Relaxed structures: Al0.1875Ga0.8125As0.0625Sb0.9375/GaSb on GaSb(001)

Each layer is strained to the substrate's lattice, and an alloy is one quasirandom cell.

Bulk Al0.1875Ga0.8125As0.0625Sb0.9375, strained in its (001) plane (3 Al, 1 As, 13 Ga and 15 Sb atoms), relaxed in r2SCAN+rVV10:
32
Lattice="8.6394 0 0 0 8.6394 0 0 0 12.1504" pbc="T T T"
Ga 4.332 0.001 0.743
Al 8.628 0 0.736
Ga 0.002 4.32 0.756
Ga 4.317 4.321 0.759
Sb 2.168 0.002 2.292
Sb 6.473 0.001 2.286
Sb 2.162 4.319 2.276
Sb 6.477 4.321 2.273
Ga 2.168 2.184 3.822
Ga 6.475 2.167 3.798
Ga 2.167 6.457 3.823
Ga 6.475 6.474 3.799
Sb 4.337 2.18 5.344
Sb 8.626 2.186 5.33
Sb 4.338 6.461 5.347
Sb 8.623 6.456 5.335
Ga 4.321 0.003 6.833
Al 8.635 0.004 6.835
Ga 4.414 4.317 6.911
Ga 8.548 4.318 6.906
As 6.478 4.31 8.343
Sb 2.168 0 8.364
Sb 6.468 0.005 8.36
Sb 2.163 4.321 8.35
Ga 6.471 2.26 9.793
Al 6.474 6.362 9.778
Ga 2.164 2.17 9.874
Ga 2.167 6.47 9.879
Sb 4.334 2.179 11.371
Sb 8.62 2.185 11.356
Sb 4.335 6.462 11.373
Sb 8.624 6.456 11.359

A superlattice of the two layers (4 Al, 1 As, 44 Ga and 47 Sb atoms), relaxed in r2SCAN:
96
Lattice="8.6394 0 0 0 8.6394 0 0 0 36.5524" pbc="T T T"
Ga 0.001 4.321 0.743
Ga 4.319 4.321 0.74
Al 0.013 0 0.768
Ga 4.309 0 0.768
Sb 2.17 0 2.334
Sb 6.473 0 2.282
Sb 2.164 4.321 2.268
Sb 6.477 4.321 2.262
Ga 2.169 2.193 3.831
Ga 6.474 2.168 3.793
Ga 2.168 6.447 3.835
Ga 6.474 6.473 3.794
Sb 4.34 2.182 5.345
Sb 8.622 2.189 5.33
Sb 4.342 6.458 5.349
Sb 8.619 6.453 5.335
Ga 4.322 0.003 6.833
Al 8.634 0.004 6.83
Ga 4.419 4.317 6.912
Ga 8.543 4.317 6.907
Sb 2.163 4.32 8.344
As 6.479 4.31 8.342
Sb 2.166 -0.001 8.36
Sb 6.47 0.004 8.358
Ga 6.471 2.261 9.787
Al 6.475 6.359 9.772
Ga 2.164 2.173 9.869
Ga 2.167 6.467 9.873
Sb 8.617 2.188 11.348
Sb 4.336 2.184 11.363
Sb 4.339 6.455 11.365
Sb 8.621 6.451 11.351
Ga 4.341 0 12.87
Al 8.618 0 12.864
Ga 0.001 4.319 12.905
Ga 4.317 4.32 12.912
Sb 2.167 0.002 14.386
Sb 6.473 0 14.428
Sb 2.158 4.317 14.429
Sb 6.48 4.32 14.43
Ga 2.164 2.151 15.94
Ga 2.164 6.488 15.937
Ga 6.477 2.16 15.952
Ga 6.476 6.479 15.951
Sb 0.004 2.154 17.468
Sb 4.317 2.158 17.474
Sb 0.004 6.485 17.467
Sb 4.316 6.482 17.473
Ga 0.001 0 18.999
Ga 4.318 0 19.001
Ga 0.003 4.32 18.99
Ga 4.316 4.32 18.997
Sb 2.159 0.001 20.525
Sb 6.48 0 20.522
Sb 2.158 4.32 20.522
Sb 6.481 4.32 20.517
Ga 2.159 2.161 22.047
Ga 6.48 2.162 22.045
Ga 2.159 6.48 22.047
Ga 6.48 6.479 22.045
Sb 0 2.161 23.572
Sb 4.32 2.161 23.571
Sb 0 6.48 23.572
Sb 4.32 6.48 23.571
Ga 0 0.001 25.096
Ga 4.32 0.001 25.095
Ga 0 4.32 25.097
Ga 4.32 4.32 25.096
Sb 2.16 0.001 26.622
Sb 6.48 0.001 26.621
Sb 2.16 4.32 26.622
Sb 6.479 4.32 26.621
Ga 2.16 2.161 28.147
Ga 6.48 2.16 28.146
Ga 2.16 6.48 28.147
Ga 6.48 6.48 28.146
Sb 4.32 2.16 29.671
Sb 8.638 2.161 29.672
Sb 4.32 6.48 29.671
Sb 8.638 6.48 29.672
Ga -0.001 0.001 31.196
Ga 4.32 0.001 31.196
Ga 4.321 4.32 31.195
Ga 8.638 4.32 31.199
Sb 2.16 0.001 32.721
Sb 6.48 0.001 32.724
Sb 2.163 4.32 32.719
Sb 6.476 4.32 32.727
Ga 2.163 2.162 34.244
Ga 2.163 6.479 34.244
Ga 6.477 2.159 34.253
Ga 6.478 6.482 34.253
Sb 0.005 2.163 35.773
Sb 4.315 2.155 35.78
Sb 0.005 6.477 35.772
Sb 4.315 6.486 35.779
